Relaxed structures: P42/mnm GeO2(100) on P4/nmm PrOI(001)

4 cells of GeO2(100) on 3 of PrOI(001), with [001] along [110]; the film is strained by +0.9% and −1.0% in the plane and +0.0% along its normal. The learned potential PET-MAD placed the film on the substrate, for up to three pairs of terminations. DFT then relaxed up to 6 Å on each side of the interface, with the rest of the substrate held and the rest of the film rigid, and the same atoms of each slab alone.

The interface (32 Ge, 12 I, 76 O and 12 Pr atoms), relaxed in r2SCAN+rVV10:
132
Lattice="4.1046 4.1046 0 -8.2093 4.1046 0 0 0 50.4" pbc="T T F"
I -6.155 4.103 7.251
I -2.05 4.103 7.251
I 2.054 4.103 7.251
Pr 0.004 2.047 9.188
Pr -4.101 6.151 9.188
Pr 0.004 6.152 9.188
O -2.05 2.049 10.395
O -8.205 4.103 10.396
O -4.1 4.103 10.396
O 0.004 4.103 10.396
O -6.154 6.154 10.395
O -2.05 6.154 10.395
Pr -6.157 4.105 11.613
Pr -2.052 4.105 11.613
Pr 2.052 4.105 11.613
I -4.105 2.052 13.492
I 0 2.052 13.492
I -4.105 6.157 13.492
I -6.157 4.105 16.613
I -2.052 4.105 16.613
I 2.052 4.105 16.613
Pr -4.105 2.052 18.492
Pr 0 2.052 18.492
Pr -4.105 6.157 18.492
O -2.054 2.053 19.666
O -4.106 4.106 19.68
O -0.001 4.107 19.666
O -6.154 6.154 19.67
O -2.053 6.158 19.68
O -4.102 8.206 19.671
Pr -6.159 4.106 20.862
Pr -2.051 4.103 20.857
Pr 2.053 4.104 20.855
I -0.008 2.058 22.699
I 0.017 6.139 22.75
I -4.115 6.167 22.788
O -0.853 0.828 25.791
O 1.204 2.886 25.791
O -3.935 3.919 25.791
O -1.886 5.967 25.791
Ge 0.549 1.483 26.749
Ge -4.582 2.51 26.746
Ge 2.606 3.531 26.753
Ge -2.532 4.565 26.752
O -2.795 2.775 27.52
O -0.743 4.827 27.52
O -5.875 5.852 27.526
O -3.82 7.907 27.526
O -0.285 2.316 28.141
O -5.415 3.341 28.142
O 1.768 4.368 28.142
O -3.364 5.395 28.146
Ge -1.958 1.935 28.951
Ge 0.095 3.988 28.951
Ge -5.035 5.013 28.955
Ge -2.982 7.066 28.955
O -1.536 3.567 29.794
O -6.666 4.592 29.798
O 0.516 5.62 29.795
O -4.614 6.645 29.798
O -1.022 1 30.302
O 1.029 3.053 30.303
O -4.101 4.078 30.304
O -2.049 6.131 30.305
Ge 0.606 1.423 31.151
Ge -4.525 2.449 31.151
Ge 2.659 3.475 31.151
Ge -2.472 4.501 31.151
O -2.908 2.889 32.019
O -0.855 4.941 32.019
O -5.986 5.967 32.019
O -3.934 8.02 32.019
O -0.341 2.375 32.483
O -5.472 3.401 32.483
O 1.711 4.428 32.483
O -3.42 5.454 32.483
Ge -1.959 1.935 33.351
Ge 0.093 3.987 33.351
Ge -5.038 5.013 33.351
Ge -2.985 7.065 33.351
O -1.525 3.549 34.218
O -6.656 4.576 34.218
O 0.527 5.602 34.218
O -4.604 6.628 34.218
O -1.013 0.986 34.685
O 1.039 3.039 34.685
O -4.091 4.065 34.685
O -2.039 6.117 34.685
Ge 0.606 1.423 35.55
Ge -4.525 2.449 35.55
Ge 2.659 3.475 35.55
Ge -2.472 4.501 35.55
O -2.908 2.889 36.419
O -0.855 4.941 36.419
O -5.986 5.967 36.419
O -3.934 8.02 36.419
O -0.341 2.375 36.883
O -5.472 3.401 36.883
O 1.711 4.428 36.883
O -3.42 5.454 36.883
Ge -1.959 1.935 37.751
Ge 0.093 3.987 37.751
Ge -5.038 5.013 37.751
Ge -2.985 7.065 37.751
O -1.534 3.562 38.601
O -6.664 4.589 38.601
O 0.519 5.615 38.601
O -4.612 6.641 38.601
O -1.02 0.998 39.106
O 1.032 3.051 39.106
O -4.099 4.077 39.106
O -2.046 6.129 39.106
Ge 0.61 1.419 39.951
Ge -4.521 2.446 39.951
Ge 2.662 3.472 39.951
Ge -2.469 4.498 39.951
O -2.849 2.826 40.762
O -0.797 4.879 40.762
O -5.928 5.905 40.762
O -3.875 7.957 40.762
O -0.227 2.258 41.38
O -5.357 3.284 41.38
O 1.826 4.31 41.38
O -3.305 5.336 41.38
Ge -2.014 1.989 42.156
Ge 0.038 4.041 42.156
Ge -5.093 5.067 42.156
Ge -3.04 7.12 42.156
O -1.355 3.382 43.124
O -6.486 4.409 43.124
O 0.697 5.435 43.124
O -4.434 6.461 43.124

The strained slab of P42/mnm GeO2(100) alone (32 Ge and 64 O atoms), relaxed in r2SCAN+rVV10:
96
Lattice="4.1046 4.1046 0 -8.2093 4.1046 0 0 0 30.72" pbc="T T F"
O -0.85 0.824 6.686
O 1.202 2.875 6.686
O -3.928 3.901 6.687
O -1.876 5.954 6.687
Ge 0.543 1.482 7.654
Ge -4.587 2.508 7.655
Ge 2.595 3.534 7.654
Ge -2.534 4.56 7.654
O -2.799 2.777 8.431
O -0.748 4.829 8.431
O -5.879 5.856 8.431
O -3.826 7.907 8.431
O -0.291 2.32 9.048
O -5.421 3.345 9.05
O 1.761 4.372 9.049
O -3.369 5.398 9.047
Ge -1.962 1.938 9.861
Ge 0.09 3.99 9.861
Ge -5.041 5.017 9.86
Ge -2.989 7.069 9.86
O -1.54 3.569 10.705
O -6.671 4.595 10.705
O 0.513 5.621 10.705
O -4.619 6.648 10.705
O -1.027 1.004 11.212
O 1.026 3.055 11.211
O -4.106 4.081 11.211
O -2.053 6.135 11.212
Ge 0.6 1.427 12.06
Ge -4.53 2.453 12.06
Ge 2.653 3.479 12.06
Ge -2.478 4.505 12.06
O -2.913 2.893 12.929
O -0.861 4.945 12.929
O -5.992 5.971 12.929
O -3.94 8.024 12.929
O -0.347 2.38 13.393
O -5.478 3.406 13.393
O 1.706 4.432 13.393
O -3.425 5.458 13.393
Ge -1.965 1.939 14.261
Ge 0.087 3.991 14.261
Ge -5.043 5.017 14.261
Ge -2.991 7.07 14.261
O -1.531 3.554 15.128
O -6.662 4.58 15.128
O 0.522 5.606 15.128
O -4.609 6.632 15.128
O -1.019 0.99 15.595
O 1.034 3.043 15.595
O -4.097 4.069 15.595
O -2.045 6.121 15.595
Ge 0.6 1.427 16.46
Ge -4.53 2.453 16.46
Ge 2.653 3.479 16.46
Ge -2.478 4.505 16.46
O -2.913 2.893 17.329
O -0.861 4.945 17.329
O -5.992 5.971 17.329
O -3.94 8.024 17.329
O -0.347 2.38 17.793
O -5.478 3.406 17.793
O 1.706 4.432 17.793
O -3.425 5.458 17.793
Ge -1.965 1.939 18.66
Ge 0.087 3.991 18.66
Ge -5.043 5.017 18.66
Ge -2.991 7.07 18.66
O -1.539 3.567 19.511
O -6.67 4.593 19.511
O 0.513 5.619 19.511
O -4.618 6.645 19.511
O -1.026 1.002 20.015
O 1.026 3.055 20.015
O -4.104 4.081 20.015
O -2.052 6.133 20.015
Ge 0.604 1.424 20.86
Ge -4.527 2.45 20.86
Ge 2.656 3.476 20.86
Ge -2.474 4.502 20.86
O -2.855 2.831 21.672
O -0.803 4.883 21.672
O -5.933 5.909 21.672
O -3.881 7.961 21.672
O -0.232 2.262 22.29
O -5.363 3.288 22.29
O 1.82 4.314 22.29
O -3.311 5.34 22.29
Ge -2.02 1.993 23.066
Ge 0.032 4.045 23.066
Ge -5.098 5.072 23.066
Ge -3.046 7.124 23.066
O -1.361 3.387 24.034
O -6.492 4.413 24.034
O 0.692 5.439 24.034
O -4.439 6.465 24.034
